Relaxed structures: Fm-3m Pd(111) on Pm-3m HfIr3(111)

4 cells of Pd(111) on 1 of HfIr3(111), with [01-1] along [10-1]; the film is strained by +0.7% and +0.7% in the plane and −0.5% along its normal. The learned potential PET-MAD placed the film on the substrate, for up to three pairs of terminations. DFT then relaxed up to 6 Å on each side of the interface, with the rest of the substrate held and the rest of the film rigid, and the same atoms of each slab alone.

The interface (Hf6Ir18Pd24), relaxed in r2SCAN+rVV10:
48
Lattice="5.5522 0 0 -2.7761 4.8083 0 0 0 38.4" pbc="T T F"
Ir 0.001 1.603 6.893
Hf 2.778 1.599 6.918
Ir -1.388 4.003 6.892
Ir 1.383 3.999 6.892
Ir 1.391 0.806 9.109
Ir 4.162 0.802 9.109
Hf -0.006 3.208 9.095
Ir 2.775 3.201 9.108
Hf 0 0 11.38
Ir 2.776 0 11.38
Ir -1.388 2.404 11.38
Ir 1.388 2.404 11.38
Hf 2.78 1.602 13.636
Ir 0.004 1.597 13.653
Ir -1.39 4.009 13.656
Ir 1.395 4.007 13.653
Ir 1.392 0.799 15.922
Ir 4.168 0.8 15.921
Hf 0.004 3.204 15.9
Ir 2.781 3.205 15.923
Hf -2.772 4.807 18.147
Ir 2.78 0.006 18.16
Ir 1.411 2.392 18.155
Ir 4.162 2.4 18.16
Pd 0.009 3.202 20.336
Pd 1.397 0.798 20.395
Pd 4.166 0.802 20.396
Pd 2.784 3.202 20.395
Pd 0.011 1.605 22.617
Pd -1.37 3.999 22.621
Pd 1.394 4 22.616
Pd 2.784 1.601 22.671
Pd -1.373 2.406 24.871
Pd 1.392 2.406 24.869
Pd -2.768 4.807 24.856
Pd 0.009 4.8 24.871
Pd 1.387 0.806 27.092
Pd 4.163 0.806 27.092
Pd -0.001 3.21 27.092
Pd 2.775 3.21 27.092
Pd 0.002 1.607 29.302
Pd 2.778 1.607 29.302
Pd -1.386 4.011 29.302
Pd 1.39 4.011 29.302
Pd 0.001 0.007 31.541
Pd 2.777 0.007 31.541
Pd -1.387 2.411 31.541
Pd 1.389 2.411 31.541

The strained slab of Fm-3m Pd(111) alone (Pd24), relaxed in r2SCAN+rVV10:
24
Lattice="5.5522 0 0 -2.7761 4.8083 0 0 0 25.6" pbc="T T F"
Pd 0.012 3.208 7.247
Pd 1.4 0.804 7.25
Pd 4.175 0.805 7.251
Pd 2.787 3.207 7.252
Pd 0.005 1.606 9.487
Pd 2.782 1.607 9.492
Pd -1.381 4.009 9.487
Pd 1.393 4.01 9.487
Pd 0.003 0.003 11.694
Pd 2.78 0.003 11.695
Pd -1.383 2.408 11.695
Pd 1.39 2.409 11.694
Pd 1.393 0.806 13.904
Pd 4.169 0.806 13.904
Pd 0.005 3.21 13.904
Pd 2.781 3.21 13.904
Pd 0.008 1.607 16.114
Pd 2.784 1.607 16.114
Pd -1.38 4.011 16.114
Pd 1.396 4.011 16.114
Pd 0.007 0.007 18.353
Pd 2.783 0.007 18.353
Pd -1.381 2.411 18.353
Pd 1.395 2.411 18.353
